Relaxed surfaces of BiSbPt2Mg2 (I-42d)

Miller indices refer to the conventional cell with roughly a = 6.4 Å, c = 12.8 Å. A slab's termination, or an adsorbate's site, needn't be the most stable one. Unless it was free, the lattice is the bulk crystal's, which may come from another functional.

A (112) slab (4 Bi, 8 Mg, 8 Pt and 4 Sb atoms), relaxed in RPBE with the first 12 atoms held:
24
Lattice="7.956 0 0 0 9.1871 0 0 0 20.0957" pbc="T T F"
Mg 2.617 0.008 6.215
Mg 6.595 2.289 6.215
Mg 2.677 4.572 6.206
Mg 6.655 6.912 6.206
Pt 7.915 0.07 6.985
Pt 3.937 2.226 6.985
Pt 0.038 4.529 6.967
Pt 4.016 6.955 6.967
Sb 5.304 0 7.865
Sb 1.326 2.297 7.865
Bi 5.304 4.594 7.865
Bi 1.326 6.89 7.865
Mg 0.039 0.026 9.803
Mg 4.017 2.271 9.803
Mg 7.922 4.569 9.805
Mg 3.944 6.915 9.805
Pt 1.365 2.341 10.574
Pt 5.343 9.143 10.574
Pt 5.273 4.634 10.74
Pt 1.295 6.85 10.74
Sb 2.648 4.591 11.501
Sb 6.626 6.893 11.501
Bi 2.668 0.009 11.723
Bi 6.646 2.288 11.723

A (112) slab (4 Bi, 8 Mg, 8 Pt and 4 Sb atoms), relaxed in RPBE with the first 12 atoms held:
24
Lattice="7.956 0 0 0 9.1871 0 0 0 20.0957" pbc="T T F"
Bi 2.664 0.01 5.893
Bi 6.642 2.286 5.893
Sb 2.66 4.602 6.09
Sb 6.638 6.882 6.09
Pt 5.282 4.634 6.872
Pt 1.304 6.849 6.872
Pt 1.366 2.367 6.975
Pt 5.344 9.117 6.975
Mg 0.014 0 7.845
Mg 3.992 2.297 7.845
Mg 7.942 4.594 7.865
Mg 3.964 6.89 7.865
Sb 5.302 0.001 9.758
Sb 1.324 2.295 9.758
Bi 5.31 4.599 9.773
Bi 1.332 6.885 9.773
Pt 7.918 0.059 10.586
Pt 3.94 2.237 10.586
Pt 0.04 4.526 10.651
Pt 4.018 6.958 10.651
Mg 2.623 0.017 11.385
Mg 6.601 2.279 11.385
Mg 2.677 4.57 11.406
Mg 6.655 6.914 11.406

A (112) slab with H added as an adsorbate (4 Bi, 1 H, 8 Mg, 8 Pt and 4 Sb atoms), relaxed in RPBE with the first 12 atoms held:
25
Lattice="7.956 0 0 0 9.1871 0 0 0 20.0957" pbc="T T F"
Bi 2.664 0.01 5.893
Bi 6.642 2.286 5.893
Sb 2.66 4.602 6.09
Sb 6.638 6.882 6.09
Pt 5.282 4.634 6.872
Pt 1.304 6.849 6.872
Pt 1.366 2.367 6.975
Pt 5.344 9.117 6.975
Mg 0.014 0 7.845
Mg 3.992 2.297 7.845
Mg 7.942 4.594 7.865
Mg 3.964 6.89 7.865
Bi 5.324 4.624 9.745
Sb 5.279 9.155 9.75
Sb 1.328 2.304 9.753
Bi 1.355 6.906 9.754
Pt 7.923 0.063 10.572
Pt 3.941 2.257 10.573
Pt 0.061 4.548 10.628
Pt 4.046 7.002 10.882
Mg 6.596 2.289 11.339
Mg 2.611 0.052 11.432
Mg 2.686 4.583 11.428
Mg 6.693 6.92 11.446
H 3.65 6.299 12.334

A (112) slab with H added as an adsorbate (4 Bi, 1 H, 8 Mg, 8 Pt and 4 Sb atoms), relaxed in RPBE with the first 12 atoms held:
25
Lattice="7.956 0 0 0 9.1871 0 0 0 20.0957" pbc="T T F"
Mg 2.617 0.008 6.215
Mg 6.595 2.289 6.215
Mg 2.677 4.572 6.206
Mg 6.655 6.912 6.206
Pt 7.915 0.07 6.985
Pt 3.937 2.226 6.985
Pt 0.038 4.529 6.967
Pt 4.016 6.955 6.967
Sb 5.304 0 7.865
Sb 1.326 2.297 7.865
Bi 5.304 4.594 7.865
Bi 1.326 6.89 7.865
Mg 7.948 0.023 9.812
Mg 4.019 2.25 9.827
Mg 7.948 4.564 9.78
Mg 3.95 6.939 9.834
Pt 1.372 2.328 10.559
Pt 5.271 4.627 10.696
Pt 1.291 6.841 10.705
Pt 5.315 9.164 10.689
Sb 2.655 4.589 11.494
Sb 6.664 6.815 11.51
Bi 6.701 2.372 11.738
Bi 2.543 9.185 11.779
H 5.217 0.031 12.281

A (112) slab with CH3 added as an adsorbate (4 Bi, 1 C, 3 H, 8 Mg, 8 Pt and 4 Sb atoms), relaxed in RPBE with the first 12 atoms held:
28
Lattice="7.956 0 0 0 9.1871 0 0 0 20.0957" pbc="T T F"
Mg 2.617 0.008 6.215
Mg 6.595 2.289 6.215
Mg 2.677 4.572 6.206
Mg 6.655 6.912 6.206
Pt 7.915 0.07 6.985
Pt 3.937 2.226 6.985
Pt 0.038 4.529 6.967
Pt 4.016 6.955 6.967
Sb 5.304 0 7.865
Sb 1.326 2.297 7.865
Bi 5.304 4.594 7.865
Bi 1.326 6.89 7.865
Mg 0.042 0.048 9.813
Mg 4.002 2.276 9.811
Mg 7.936 4.543 9.815
Mg 3.929 6.917 9.815
Pt 1.362 2.336 10.589
Pt 5.326 9.177 10.582
Pt 5.251 4.613 10.732
Pt 1.306 6.842 10.73
Sb 6.625 6.893 11.439
Sb 2.648 4.596 11.526
Bi 2.664 0 11.717
Bi 6.635 2.294 11.724
C 6.562 6.92 13.637
H 5.513 6.907 13.95
H 7.085 6.032 14.007
H 7.058 7.831 13.987

A (112) slab with CH3 added as an adsorbate (4 Bi, 1 C, 3 H, 8 Mg, 8 Pt and 4 Sb atoms), relaxed in RPBE with the first 12 atoms held:
28
Lattice="7.956 0 0 0 9.1871 0 0 0 20.0957" pbc="T T F"
Bi 2.664 0.01 5.893
Bi 6.642 2.286 5.893
Sb 2.66 4.602 6.09
Sb 6.638 6.882 6.09
Pt 5.282 4.634 6.872
Pt 1.304 6.849 6.872
Pt 1.366 2.367 6.975
Pt 5.344 9.117 6.975
Mg 0.014 0 7.845
Mg 3.992 2.297 7.845
Mg 7.942 4.594 7.865
Mg 3.964 6.89 7.865
Sb 1.317 2.302 9.735
Bi 5.312 4.64 9.756
Bi 1.384 6.906 9.756
Sb 5.265 9.13 9.757
Pt 7.92 0.059 10.565
Pt 3.944 2.259 10.559
Pt 0.054 4.55 10.618
Pt 4.046 7.003 10.997
Mg 6.591 2.285 11.316
Mg 2.593 0.083 11.406
Mg 2.666 4.549 11.411
Mg 6.727 6.923 11.415
C 3.559 6.147 12.969
H 4.045 5.184 13.226
H 2.481 6.069 13.219
H 3.959 6.855 13.708
